Relaxed point defects in Hg5Ga2Se8 (P-4)

Each is one defect in a periodic cell, named by the atoms that it adds and removes. Nearby atoms may have rearranged, and its site needn't be the most stable one. Unless it was free, the lattice is the bulk crystal's, which may come from another functional.

One Se vacancy (Ga8Hg20Se31, charge +2), loosely relaxed in r2SCAN:
59
Lattice="-11.8558 0 0 0 -11.8558 0 -5.9279 -5.9279 11.8482" pbc="T T T"
Hg -5.957 -11.793 0.042
Hg -9.015 -2.974 0.005
Hg -3.043 -2.927 0.059
Hg -5.984 -5.715 0.214
Se -4.287 -10.467 1.62
Se -10.275 -10.428 1.642
Se -1.525 -7.367 1.64
Se -7.485 -1.464 1.609
Se -1.524 -1.411 1.634
Se -7.501 -7.354 1.653
Se -10.341 -4.514 1.672
Se -4.314 -4.467 1.761
Ga -8.86 -11.874 3.008
Ga -8.896 -5.906 3.043
Ga -2.907 -11.881 3.077
Ga -2.901 -5.974 3.085
Hg -5.798 -8.914 3.271
Hg -11.864 -8.918 3.382
Hg -11.88 -2.916 3.437
Hg -5.969 -2.92 3.448
Se -10.369 -12.948 4.55
Se -7.277 -10.786 4.506
Se -4.408 -13.022 4.574
Se -13.308 -10.701 4.617
Se -10.372 -7.097 4.583
Se -4.452 -7.079 4.557
Se -13.261 -4.812 4.585
Se -7.408 -4.778 4.578
Hg -8.512 -8.713 5.357
Hg -3.023 -8.923 5.84
Hg -14.758 -2.984 5.844
Hg -8.906 -2.922 5.796
Se -6.998 -13.403 7.205
Se -4.74 -4.43 7.23
Se -12.994 -13.318 7.276
Se -4.841 -10.317 7.266
Se -13.032 -7.472 7.312
Se -7.116 -7.456 7.291
Se -10.713 -4.321 7.275
Hg -14.963 -11.962 8.201
Hg -8.922 -5.889 8.201
Hg -14.825 -5.886 8.38
Ga -5.879 -14.88 8.789
Ga -11.883 -14.785 8.834
Ga -5.978 -8.917 8.839
Hg -8.578 -12.498 8.96
Ga -12.32 -8.539 9.252
Se -7.367 -16.266 10.141
Se -13.293 -16.217 10.212
Se -16.389 -13.393 10.18
Se -13.359 -10.395 10.213
Se -7.452 -10.296 10.227
Se -16.393 -7.477 10.185
Se -10.458 -7.458 10.203
Se -10.559 -13.358 10.35
Hg -17.775 -17.73 11.834
Hg -14.869 -14.784 11.817
Hg -8.825 -14.84 11.811
Hg -5.948 -11.814 11.829

One Se vacancy (Ga8Hg20Se31, charge -2), relaxed in r2SCAN:
59
Lattice="-11.8558 0 0 0 -11.8558 0 -5.9279 -5.9279 11.8482" pbc="T T T"
Hg -6.003 -6.022 0.051
Hg -10.219 -8.854 0.814
Hg -10.811 -11.666 1.353
Se -1.663 -7.223 1.446
Se -7.68 -7.45 1.513
Se -1.445 -1.269 1.523
Se -4.346 -10.466 1.563
Se -10.264 -4.497 1.597
Se -4.387 -4.459 1.565
Se -7.373 -1.563 1.577
Ga -8.881 -12.136 2.993
Ga -2.908 -11.853 2.985
Ga -8.848 -5.937 3.012
Ga -3 -5.903 2.957
Hg -11.869 -8.79 3.063
Hg -5.993 -8.877 3.166
Hg -11.951 -2.946 3.261
Hg -5.866 -2.966 3.397
Se -7.522 -10.685 4.378
Se -13.235 -10.595 4.412
Se -4.462 -7.134 4.431
Se -4.367 -12.991 4.537
Se -10.392 -7.056 4.507
Se -13.36 -4.79 4.492
Se -7.347 -4.809 4.537
Se -10.324 -13.204 4.618
Hg -8.915 -8.858 5.816
Hg -14.745 -8.819 5.808
Hg -2.961 -3.012 5.898
Hg -8.896 -3.142 5.967
Se -12.999 -13.429 7.28
Se -7.119 -13.445 7.314
Se -10.696 -10.293 7.294
Se -4.701 -10.238 7.274
Se -7.114 -7.447 7.255
Se -4.74 -4.424 7.306
Se -13.067 -7.403 7.359
Se -10.705 -4.51 7.436
Hg -14.812 -11.864 8.302
Hg -8.933 -11.893 8.307
Hg -8.693 -5.776 8.541
Hg -14.821 -5.895 8.63
Ga -5.861 -8.788 8.828
Ga -11.952 -14.893 8.91
Ga -5.912 -14.85 8.875
Ga -11.849 -8.862 8.853
Se -7.318 -10.28 10.132
Se -16.222 -13.475 10.163
Se -10.46 -13.439 10.207
Se -13.256 -10.336 10.194
Se -10.433 -7.438 10.227
Se -16.532 -7.308 10.333
Se -7.059 -16.398 10.357
Se -13.502 -16.027 10.385
Hg -8.812 -14.973 11.636
Hg -11.996 -17.679 11.712
Hg -17.66 -11.834 11.676
Hg -14.897 -8.839 11.655
Hg -8.81 -8.854 11.794

One Se vacancy (Ga8Hg20Se31, charge -1, atomic moments summing to 0.6 μB), relaxed in r2SCAN:
59
Lattice="-11.8558 0 0 0 -11.8558 0 -5.9279 -5.9279 11.8482" pbc="T T T"
Hg -5.972 -6.019 0.018
Hg -9.939 -8.938 0.733
Hg -10.93 -11.52 1.354
Se -1.651 -7.25 1.403
Se -7.651 -7.451 1.532
Se -1.411 -1.284 1.529
Se -4.342 -10.48 1.561
Se -10.263 -4.491 1.598
Se -4.376 -4.484 1.576
Se -7.447 -1.507 1.566
Ga -8.883 -12.114 3.048
Ga -2.892 -11.86 2.976
Ga -8.849 -5.925 2.999
Ga -2.983 -5.94 2.966
Hg -11.95 -8.704 3.078
Hg -5.963 -8.919 3.188
Hg -11.977 -2.992 3.27
Hg -5.889 -2.943 3.375
Se -7.515 -10.69 4.415
Se -13.227 -10.594 4.399
Se -4.462 -7.151 4.435
Se -4.366 -12.996 4.517
Se -10.367 -7.115 4.463
Se -13.363 -4.82 4.515
Se -7.365 -4.785 4.526
Se -10.387 -13.167 4.595
Hg -14.743 -8.83 5.829
Hg -8.9 -8.874 5.882
Hg -8.908 -3.1 5.949
Hg -2.994 -3.024 5.889
Se -7.109 -13.453 7.33
Se -13.013 -13.442 7.27
Se -10.705 -10.301 7.303
Se -4.7 -10.234 7.31
Se -7.099 -7.432 7.251
Se -4.752 -4.431 7.318
Se -13.062 -7.404 7.363
Se -10.699 -4.497 7.417
Hg -8.913 -11.881 8.293
Hg -14.781 -11.847 8.279
Hg -8.701 -5.778 8.526
Hg -14.826 -5.905 8.62
Ga -11.95 -14.891 8.904
Ga -5.932 -14.881 8.9
Ga -11.845 -8.855 8.863
Ga -5.864 -8.762 8.856
Se -7.322 -10.268 10.134
Se -16.246 -13.496 10.207
Se -10.451 -13.442 10.193
Se -13.257 -10.334 10.203
Se -10.431 -7.427 10.237
Se -7.059 -16.439 10.38
Se -13.503 -16.03 10.374
Se -16.541 -7.274 10.36
Hg -8.844 -15.015 11.598
Hg -14.913 -8.843 11.627
Hg -11.992 -17.665 11.709
Hg -17.651 -11.797 11.672
Hg -8.833 -8.865 11.795

One Hg vacancy (Ga8Hg19Se32, charge -2), relaxed in r2SCAN:
59
Lattice="-11.8558 0 0 0 -11.8558 0 -5.9279 -5.9279 11.8482" pbc="T T T"
Hg -11.721 -11.689 0.117
Hg -6.059 -6.046 0.128
Se -10.034 -10.307 1.527
Se -7.73 -7.48 1.516
Se -4.394 -10.456 1.63
Se -1.516 -7.342 1.619
Se -4.362 -4.555 1.629
Se -10.29 -4.543 1.641
Se -7.487 -1.395 1.628
Se -1.542 -1.384 1.609
Ga -8.923 -11.823 3.036
Ga -2.951 -11.843 3.037
Ga -8.841 -5.979 3.035
Ga -2.939 -5.966 3.042
Hg -11.712 -9.015 3.21
Hg -6.089 -8.784 3.215
Hg -11.873 -2.98 3.322
Hg -5.947 -2.954 3.32
Se -10.381 -13.04 4.536
Se -4.428 -13.036 4.525
Se -13.311 -10.671 4.53
Se -7.383 -10.699 4.55
Se -10.38 -7.109 4.528
Se -4.454 -7.134 4.507
Se -13.333 -4.775 4.557
Se -7.384 -4.774 4.556
Hg -8.88 -8.892 5.83
Hg -2.964 -8.897 5.872
Hg -8.886 -2.967 5.867
Hg -2.957 -2.961 5.906
Se -7.094 -13.389 7.335
Se -13.044 -13.349 7.319
Se -10.678 -10.291 7.338
Se -7.107 -7.467 7.327
Se -13.057 -7.449 7.344
Se -10.693 -4.377 7.345
Se -4.745 -4.405 7.335
Se -4.735 -10.329 7.358
Hg -8.898 -11.856 8.387
Hg -8.887 -5.915 8.391
Hg -14.974 -12.027 8.535
Hg -14.669 -5.75 8.519
Ga -11.92 -14.828 8.885
Ga -5.864 -14.784 8.897
Ga -11.881 -8.889 8.883
Ga -5.909 -8.883 8.879
Se -7.33 -16.245 10.234
Se -10.459 -13.379 10.232
Se -13.276 -10.347 10.243
Se -16.367 -7.428 10.235
Se -13.457 -15.965 10.346
Se -7.315 -10.328 10.26
Se -10.478 -7.44 10.257
Se -16.176 -13.667 10.371
Hg -12.017 -17.62 11.728
Hg -17.624 -11.98 11.714
Hg -8.913 -14.819 11.843
Hg -14.844 -8.896 11.828
Hg -8.917 -8.89 11.83

One Ga vacancy (Ga7Hg20Se32, charge -3), relaxed in r2SCAN:
59
Lattice="-11.8558 0 0 0 -11.8558 0 -5.9279 -5.9279 11.8482" pbc="T T T"
Hg -11.819 -0.041 0.004
Se -7.511 -1.392 1.546
Se -7.494 -7.377 1.641
Se -4.337 -4.541 1.564
Se -10.294 -10.455 1.688
Se -4.33 -10.388 1.7
Se -1.556 -7.335 1.666
Se -10.298 -4.505 1.692
Se -1.564 -1.442 1.66
Ga -8.846 -11.906 3.044
Ga -2.991 -5.904 3.048
Ga -2.94 -11.856 3.071
Ga -8.878 -5.958 3.056
Hg -5.951 -2.963 3.169
Hg -11.886 -8.89 3.446
Hg -5.974 -8.87 3.412
Hg -11.89 -2.961 3.437
Se -4.468 -13.046 4.497
Se -7.359 -4.776 4.513
Se -10.324 -13.058 4.575
Se -13.333 -10.722 4.6
Se -7.4 -10.708 4.566
Se -10.347 -7.101 4.559
Se -4.426 -7.121 4.552
Se -13.37 -4.769 4.603
Hg -14.805 -14.718 5.92
Hg -8.9 -3.093 5.903
Hg -8.959 -8.983 5.985
Hg -14.737 -8.815 6.008
Se -7.086 -13.461 7.29
Se -4.768 -10.341 7.332
Se -7.104 -7.413 7.322
Se -4.766 -4.324 7.334
Se -13.037 -13.334 7.359
Se -10.693 -4.428 7.368
Se -13.015 -7.664 7.543
Se -10.67 -10.089 7.561
Hg -8.977 -11.864 7.954
Hg -14.73 -5.919 8.032
Hg -9.073 -6.186 8.54
Hg -14.685 -11.622 8.555
Ga -11.867 -14.813 8.887
Ga -5.942 -14.816 8.936
Ga -5.935 -8.878 8.86
Se -13.135 -10.132 10.12
Se -10.649 -7.625 10.131
Se -13.257 -16.276 10.228
Se -10.448 -13.353 10.198
Se -7.381 -10.308 10.194
Se -16.342 -7.462 10.206
Se -7.37 -16.261 10.259
Se -16.366 -13.384 10.266
Hg -12.059 -11.782 11.743
Hg -14.832 -9.078 11.721
Hg -8.947 -8.732 11.696
Hg -14.817 -14.894 11.811
Hg -8.941 -14.755 11.802
Hg -5.974 -11.766 11.846
Hg -11.592 -5.93 11.785

One Ga vacancy (Ga7Hg20Se32, charge -2, atomic moments summing to 0.7 μB), relaxed in r2SCAN:
59
Lattice="-11.8558 0 0 0 -11.8558 0 -5.9279 -5.9279 11.8482" pbc="T T T"
Hg -0.019 -5.861 0.01
Hg -11.826 -0.031 0.01
Se -7.497 -7.368 1.63
Se -4.334 -4.532 1.568
Se -7.513 -1.411 1.559
Se -10.286 -10.455 1.678
Se -4.349 -10.43 1.651
Se -1.56 -7.335 1.657
Se -10.296 -4.504 1.699
Se -1.557 -1.436 1.67
Ga -8.846 -11.896 3.046
Ga -2.985 -5.902 3.046
Ga -2.953 -11.851 3.065
Ga -8.879 -5.963 3.065
Hg -5.944 -2.979 3.196
Hg -11.888 -8.89 3.404
Hg -5.961 -8.882 3.368
Hg -11.88 -2.954 3.441
Se -4.477 -13.037 4.502
Se -4.439 -7.115 4.538
Se -7.364 -4.782 4.529
Se -10.325 -13.037 4.584
Se -13.339 -10.706 4.588
Se -7.389 -10.703 4.566
Se -10.354 -7.123 4.566
Se -13.362 -4.77 4.603
Hg -14.797 -14.714 5.891
Hg -8.901 -3.076 5.889
Hg -8.928 -8.975 5.965
Hg -14.752 -8.802 5.956
Se -7.086 -13.445 7.292
Se -4.765 -10.334 7.318
Se -7.111 -7.424 7.312
Se -4.777 -4.322 7.305
Se -13.038 -13.324 7.356
Se -10.686 -4.432 7.358
Se -10.642 -10.107 7.582
Se -13.091 -7.704 7.624
Hg -8.88 -11.826 8.13
Hg -14.793 -5.926 8.076
Hg -14.72 -11.656 8.558
Hg -9.033 -6.131 8.552
Ga -5.927 -8.88 8.849
Ga -11.854 -14.807 8.865
Ga -5.943 -14.82 8.92
Se -13.166 -10.142 10.111
Se -10.602 -7.642 10.093
Se -13.255 -16.277 10.2
Se -10.447 -13.347 10.197
Se -7.362 -10.297 10.217
Se -16.352 -7.459 10.211
Se -7.369 -16.256 10.259
Se -16.362 -13.395 10.259
Hg -12.041 -11.765 11.749
Hg -14.838 -9.067 11.729
Hg -8.947 -8.717 11.726
Hg -14.808 -14.9 11.803
Hg -8.943 -14.756 11.804
Hg -11.676 -5.976 11.761

One interstitial Se atom (Ga8Hg20Se33, charge -2), loosely relaxed in r2SCAN:
61
Lattice="-11.8558 0 0 0 -11.8558 0 -5.9279 -5.9279 11.8482" pbc="T T T"
Hg -11.817 -5.876 0.051
Hg -5.791 -6.102 0.265
Hg -6.2 -11.429 0.489
Se -8.16 -6.74 0.862
Se -10.637 -10.75 1.426
Se -4.219 -4.54 1.628
Se -1.517 -7.359 1.653
Se -10.485 -4.315 1.746
Se -1.756 -1.668 1.664
Se -7.443 -1.569 1.724
Se -4.154 -10.389 1.78
Se -7.84 -9.698 2.193
Ga -8.932 -5.873 2.923
Ga -2.896 -11.957 3.104
Ga -2.851 -5.931 3.099
Hg -11.716 -9.054 3.162
Ga -8.34 -11.77 3.347
Hg -5.847 -3.076 3.344
Hg -11.839 -2.727 3.493
Hg -5.899 -8.869 3.629
Se -10.295 -7.22 4.443
Se -7.435 -4.83 4.51
Se -4.427 -13.091 4.592
Se -10.218 -12.829 4.557
Se -13.239 -10.771 4.571
Se -4.357 -7.066 4.632
Se -13.254 -4.721 4.598
Se -7.053 -10.96 5.281
Hg -8.717 -8.979 5.682
Hg -14.709 -8.967 5.837
Hg -8.922 -2.971 5.788
Hg -14.81 -2.994 5.971
Se -12.999 -7.406 7.219
Se -7.16 -13.47 7.312
Se -12.995 -13.375 7.318
Se -10.676 -10.182 7.322
Se -7.091 -7.42 7.305
Se -10.717 -4.368 7.251
Se -4.769 -4.427 7.334
Se -4.616 -10.321 7.41
Hg -8.945 -11.842 8.254
Hg -9.073 -6.098 8.302
Hg -14.805 -5.971 8.379
Hg -14.531 -11.647 8.502
Ga -6.001 -14.878 8.847
Ga -5.89 -8.85 8.83
Ga -11.851 -14.83 8.859
Ga -11.845 -8.749 8.851
Se -7.523 -16.302 10.075
Se -16.471 -13.342 10.094
Se -13.289 -16.269 10.182
Se -10.415 -13.397 10.219
Se -7.33 -10.337 10.151
Se -16.4 -7.437 10.247
Se -13.09 -10.211 10.308
Se -10.613 -7.232 10.295
Hg -9.054 -8.897 11.486
Hg -15.333 -15.134 11.591
Hg -8.851 -14.848 11.812
Hg -14.899 -8.989 11.803
Hg -6.39 -6.082 11.787

One interstitial Hg atom (Ga8Hg21Se32, charge +2), relaxed in r2SCAN:
61
Lattice="-11.8558 0 0 0 -11.8558 0 -5.9279 -5.9279 11.8482" pbc="T T T"
Hg -5.921 -5.904 0.014
Se -10.312 -10.469 1.603
Se -4.356 -10.474 1.577
Se -7.467 -7.371 1.622
Se -1.574 -7.322 1.56
Se -10.262 -4.549 1.595
Se -4.368 -4.498 1.647
Se -7.487 -1.415 1.572
Se -1.522 -1.407 1.575
Ga -2.972 -11.918 2.971
Ga -8.848 -11.829 2.981
Ga -2.968 -5.967 3.018
Ga -8.842 -5.924 3.026
Hg -11.762 -8.764 3.176
Hg -11.992 -3.1 3.175
Hg -5.888 -8.953 3.292
Hg -5.998 -2.921 3.318
Se -10.214 -13.309 4.363
Se -13.513 -10.413 4.373
Se -4.458 -12.993 4.517
Se -7.36 -10.759 4.539
Se -10.355 -7.051 4.537
Se -4.515 -7.075 4.48
Se -7.325 -4.809 4.532
Se -13.323 -4.848 4.561
Hg -8.68 -8.764 5.61
Hg -3.136 -3.11 5.621
Hg -11.851 -11.845 5.865
Hg -8.756 -3.135 6.027
Hg -3.127 -8.695 6.06
Se -7.032 -13.386 7.239
Se -12.977 -7.446 7.245
Se -4.835 -10.32 7.257
Se -7.072 -7.4 7.263
Se -10.738 -4.393 7.267
Se -4.777 -4.443 7.278
Se -13.263 -13.534 7.378
Se -10.441 -10.169 7.389
Hg -8.957 -5.983 8.3
Hg -14.738 -5.853 8.316
Hg -8.774 -11.918 8.43
Hg -14.926 -11.787 8.418
Ga -5.908 -14.841 8.814
Ga -5.957 -8.862 8.82
Ga -11.787 -14.805 8.866
Ga -11.926 -8.895 8.853
Se -7.389 -16.254 10.136
Se -16.313 -7.46 10.13
Se -13.274 -16.202 10.189
Se -16.365 -13.424 10.197
Se -10.4 -13.352 10.196
Se -13.307 -10.352 10.189
Se -7.361 -10.268 10.209
Se -10.449 -7.48 10.17
Hg -5.909 -5.913 11.702
Hg -8.882 -14.853 11.792
Hg -14.829 -14.807 11.838
Hg -5.923 -11.828 11.774
Hg -14.871 -8.886 11.797
Hg -8.957 -8.886 11.832
Hg -11.866 -5.914 11.777

One interstitial Ga atom (Ga9Hg20Se32, charge +3), relaxed in r2SCAN:
61
Lattice="-11.8558 0 0 0 -11.8558 0 -5.9279 -5.9279 11.8482" pbc="T T T"
Hg -11.85 -5.901 0.01
Hg -8.953 -2.916 0
Hg -5.928 -5.9 0.135
Se -10.314 -10.444 1.617
Se -1.558 -7.355 1.634
Se -1.521 -1.423 1.591
Se -4.301 -10.495 1.651
Se -7.493 -7.373 1.696
Se -10.268 -4.516 1.663
Se -4.344 -4.495 1.723
Se -7.536 -1.375 1.654
Ga -2.926 -11.963 3.047
Ga -8.896 -11.768 3.061
Ga -2.95 -5.986 3.083
Ga -8.865 -5.91 3.095
Hg -11.717 -8.779 3.22
Hg -12.039 -3.1 3.201
Hg -5.877 -8.964 3.322
Hg -6.01 -2.906 3.349
Se -10.347 -13.187 4.525
Se -13.37 -10.544 4.543
Se -4.499 -7.105 4.53
Se -4.462 -12.985 4.568
Se -7.358 -10.757 4.596
Se -10.374 -7.043 4.615
Se -13.312 -4.851 4.635
Se -7.342 -4.778 4.579
Hg -8.671 -8.754 5.612
Hg -3.156 -3.119 5.618
Ga -11.845 -11.861 5.934
Hg -3.128 -8.691 6.145
Hg -8.757 -3.134 6.111
Se -13.154 -13.401 7.32
Se -7.025 -13.361 7.252
Se -10.557 -10.308 7.324
Se -4.84 -10.334 7.277
Se -12.977 -7.445 7.283
Se -7.099 -7.412 7.31
Se -10.736 -4.393 7.307
Se -4.754 -4.427 7.324
Hg -8.964 -5.988 8.369
Hg -14.74 -5.856 8.378
Hg -8.785 -11.959 8.5
Hg -14.915 -11.743 8.495
Ga -5.897 -14.812 8.837
Ga -5.972 -8.88 8.847
Ga -11.732 -14.76 8.886
Ga -11.983 -8.944 8.869
Se -13.233 -16.168 10.202
Se -7.38 -16.233 10.158
Se -16.354 -13.39 10.225
Se -7.369 -10.302 10.237
Se -16.331 -7.468 10.157
Se -10.488 -7.532 10.184
Se -10.396 -13.323 10.275
Se -13.32 -10.37 10.27
Hg -5.916 -5.903 11.724
Hg -11.854 -17.77 11.834
Hg -8.872 -14.863 11.834
Hg -14.798 -14.786 11.835
Hg -8.975 -8.917 11.84

One interstitial Ga atom (Ga9Hg20Se32, charge +1), loosely relaxed in r2SCAN:
61
Lattice="-11.8558 0 0 0 -11.8558 0 -5.9279 -5.9279 11.8482" pbc="T T T"
Hg -2.898 -8.884 0.047
Hg -11.864 -5.901 0.026
Hg -5.949 -5.9 0.007
Hg -2.995 -2.947 0.009
Se -10.252 -10.46 1.497
Se -4.376 -10.503 1.571
Se -7.482 -7.358 1.648
Se -4.327 -4.559 1.633
Se -10.26 -4.49 1.615
Se -7.41 -1.442 1.605
Se -1.528 -1.401 1.609
Se -1.468 -7.4 1.711
Ga -8.822 -11.829 2.906
Ga -3.061 -11.986 2.994
Ga -8.862 -5.895 3.034
Ga -2.942 -5.988 3.066
Hg -5.851 -8.976 3.311
Hg -11.988 -3.104 3.257
Hg -11.638 -8.893 3.352
Hg -5.899 -3.064 3.399
Se -10.31 -13.141 4.376
Se -4.506 -13.067 4.536
Se -7.39 -10.734 4.519
Se -13.67 -10.589 4.51
Se -4.525 -7.073 4.502
Se -10.318 -6.961 4.603
Se -13.355 -4.827 4.613
Se -7.402 -4.793 4.57
Ga -11.213 -10.888 5.093
Hg -8.659 -8.714 5.674
Hg -2.956 -2.94 5.858
Hg -8.824 -3.057 6.025
Hg -3.155 -8.723 6.079
Se -7.062 -13.363 7.248
Se -12.992 -13.345 7.25
Se -4.839 -10.354 7.295
Se -13.016 -7.458 7.28
Se -7.045 -7.405 7.336
Se -10.743 -4.401 7.262
Se -4.767 -4.383 7.262
Se -10.471 -10.222 7.433
Hg -14.861 -11.889 8.286
Hg -8.979 -5.993 8.311
Hg -14.846 -5.916 8.329
Hg -8.87 -12.028 8.512
Ga -11.868 -14.81 8.821
Ga -5.93 -14.831 8.818
Ga -11.964 -8.92 8.875
Ga -5.975 -8.935 8.87
Se -7.423 -16.229 10.142
Se -13.328 -16.223 10.15
Se -16.397 -13.36 10.165
Se -13.353 -10.371 10.197
Se -7.394 -10.333 10.247
Se -16.36 -7.497 10.168
Se -10.461 -7.515 10.178
Se -10.447 -13.441 10.255
Hg -11.885 -5.907 11.732
Hg -5.94 -5.881 11.71
Hg -14.806 -14.719 11.757
Hg -14.81 -8.832 11.819

Se in place of one Hg atom (Ga8Hg19Se33, charge +2), relaxed in r2SCAN:
60
Lattice="-11.8558 0 0 0 -11.8558 0 -5.9279 -5.9279 11.8482" pbc="T T T"
Hg -2.975 -8.884 0.023
Hg -8.919 -2.984 0.04
Hg -2.994 -2.962 0.011
Se -10.289 -10.435 1.607
Se -7.476 -7.365 1.588
Se -4.356 -10.481 1.656
Se -1.514 -7.319 1.651
Se -10.285 -4.579 1.735
Se -4.338 -4.523 1.682
Se -7.481 -1.424 1.691
Se -1.567 -1.426 1.665
Ga -8.957 -11.889 3.027
Ga -2.968 -11.898 3.107
Ga -8.764 -5.948 3.063
Ga -2.921 -5.931 3.102
Hg -12.022 -9.047 3.224
Hg -5.802 -8.786 3.214
Hg -11.901 -2.954 3.408
Hg -5.909 -3.007 3.422
Se -7.439 -10.575 4.522
Se -10.389 -13.01 4.568
Se -4.481 -13.026 4.593
Se -13.343 -10.758 4.643
Se -10.226 -7.344 4.615
Se -4.426 -7.076 4.591
Se -13.29 -4.793 4.618
Se -7.378 -4.799 4.627
Se -8.845 -8.931 5.882
Hg -2.956 -8.891 5.887
Hg -14.817 -2.972 5.93
Hg -8.897 -2.953 5.868
Se -7.088 -13.387 7.268
Se -13.024 -13.324 7.309
Se -10.737 -10.37 7.287
Se -4.809 -10.295 7.271
Se -12.996 -7.441 7.259
Se -7.092 -7.354 7.256
Se -10.729 -4.363 7.268
Se -4.787 -4.441 7.317
Hg -14.889 -11.849 8.322
Hg -14.776 -5.913 8.337
Hg -8.883 -11.908 8.388
Hg -8.954 -5.852 8.397
Ga -11.849 -14.784 8.843
Ga -5.966 -14.841 8.836
Ga -5.914 -8.878 8.847
Ga -11.891 -8.852 8.854
Se -7.393 -16.259 10.221
Se -13.271 -16.232 10.197
Se -16.391 -13.393 10.178
Se -10.412 -13.376 10.226
Se -13.303 -10.299 10.198
Se -7.383 -10.283 10.192
Se -16.339 -7.465 10.211
Se -10.423 -7.466 10.204
Hg -14.857 -14.817 11.757
Hg -17.75 -11.786 11.804
Hg -11.834 -11.772 11.836
Hg -5.956 -5.959 11.837
Hg -11.895 -5.928 11.839

Se in place of one Hg atom (Ga8Hg19Se33, charge +1, atomic moments summing to 0.7 μB), relaxed in r2SCAN:
60
Lattice="-11.8558 0 0 0 -11.8558 0 -5.9279 -5.9279 11.8482" pbc="T T T"
Hg -2.98 -2.97 0.015
Hg -8.924 -2.98 0.114
Se -10.322 -10.471 1.589
Se -4.327 -10.504 1.633
Se -7.46 -7.326 1.567
Se -1.553 -7.296 1.627
Se -4.343 -4.522 1.694
Se -7.442 -1.446 1.709
Se -1.558 -1.422 1.673
Se -10.323 -4.547 1.755
Ga -8.958 -11.918 2.982
Ga -8.785 -5.923 3.03
Ga -2.967 -11.912 3.12
Hg -5.673 -8.706 3.101
Ga -2.912 -5.907 3.118
Hg -12.102 -9.065 3.159
Hg -5.896 -3.039 3.473
Hg -11.915 -2.911 3.46
Se -7.425 -10.499 4.305
Se -10.266 -7.374 4.404
Se -10.354 -12.994 4.589
Se -4.474 -13.036 4.61
Se -13.354 -10.754 4.649
Se -4.398 -7.062 4.618
Se -13.281 -4.784 4.636
Se -7.401 -4.822 4.64
Se -8.903 -9.025 5.497
Hg -8.891 -2.966 5.918
Hg -14.817 -14.83 5.989
Hg -14.804 -8.892 5.963
Se -13.014 -13.366 7.325
Se -7.1 -13.359 7.299
Se -4.796 -10.291 7.332
Se -13.002 -7.445 7.332
Se -6.989 -7.379 7.35
Se -10.715 -4.398 7.302
Se -4.798 -4.4 7.339
Se -10.841 -10.364 7.402
Hg -14.833 -11.826 8.331
Hg -8.913 -11.805 8.283
Hg -8.926 -5.986 8.273
Hg -14.83 -5.936 8.345
Ga -11.844 -14.815 8.876
Ga -5.969 -14.807 8.876
Ga -11.903 -8.884 8.941
Ga -5.902 -8.842 8.914
Se -13.296 -16.236 10.217
Se -7.416 -16.246 10.196
Se -16.364 -13.384 10.203
Se -10.402 -13.386 10.211
Se -7.369 -10.29 10.215
Se -10.426 -7.463 10.24
Se -13.353 -10.296 10.277
Se -16.299 -7.465 10.281
Hg -14.857 -14.82 11.81
Hg -8.9 -14.809 11.841
Hg -17.74 -11.778 11.807
Hg -11.796 -11.785 11.796
Hg -11.904 -5.938 11.827
Hg -5.998 -5.938 11.784

Se in place of one Ga atom (Ga7Hg20Se33, charge +1), loosely relaxed in r2SCAN:
60
Lattice="-11.8558 0 0 0 -11.8558 0 -5.9279 -5.9279 11.8482" pbc="T T T"
Hg -11.854 -11.849 0.031
Hg -0.063 -5.857 0.008
Hg -8.957 -2.974 0.014
Hg -5.951 -11.776 0.115
Hg -6.004 -5.891 0.077
Se -1.572 -7.354 1.638
Se -4.335 -4.504 1.627
Se -7.501 -1.44 1.648
Se -10.267 -10.44 1.658
Se -4.317 -10.403 1.694
Se -7.51 -7.391 1.693
Se -10.329 -4.509 1.692
Se -1.506 -1.448 1.699
Ga -8.879 -11.87 3.067
Ga -2.928 -11.886 3.067
Ga -8.891 -5.924 3.069
Ga -2.951 -5.934 3.057
Hg -11.868 -8.892 3.335
Hg -5.918 -8.901 3.405
Hg -5.919 -2.994 3.36
Hg -11.847 -2.993 3.49
Se -4.445 -13.033 4.543
Se -10.371 -12.991 4.593
Se -7.359 -10.756 4.593
Se -13.292 -10.714 4.584
Se -10.398 -7.088 4.563
Se -4.465 -7.048 4.581
Se -13.332 -4.828 4.618
Se -7.392 -4.781 4.578
Hg -3.082 -8.993 5.703
Hg -8.731 -8.786 5.67
Hg -8.87 -2.959 5.867
Hg -2.976 -2.978 5.852
Se -10.678 -10.339 7.163
Se -13.026 -13.387 7.271
Se -7.08 -13.39 7.299
Se -4.801 -10.321 7.294
Se -12.96 -7.547 7.278
Se -7.067 -7.43 7.276
Se -10.695 -4.373 7.295
Se -4.733 -4.413 7.334
Hg -14.916 -11.959 8.281
Hg -8.821 -5.843 8.306
Hg -8.892 -11.902 8.412
Hg -14.767 -5.919 8.437
Ga -11.857 -14.803 8.84
Se -11.786 -8.982 8.823
Ga -5.945 -8.883 8.844
Ga -5.921 -14.833 8.874
Se -13.275 -16.23 10.23
Se -7.352 -16.247 10.234
Se -16.402 -13.362 10.232
Se -10.472 -13.345 10.223
Se -7.416 -10.27 10.21
Se -16.361 -7.462 10.208
Se -13.536 -10.527 10.278
Se -10.291 -7.17 10.286
Hg -14.866 -14.792 11.808
Hg -8.925 -14.795 11.793
Hg -8.935 -8.765 11.837
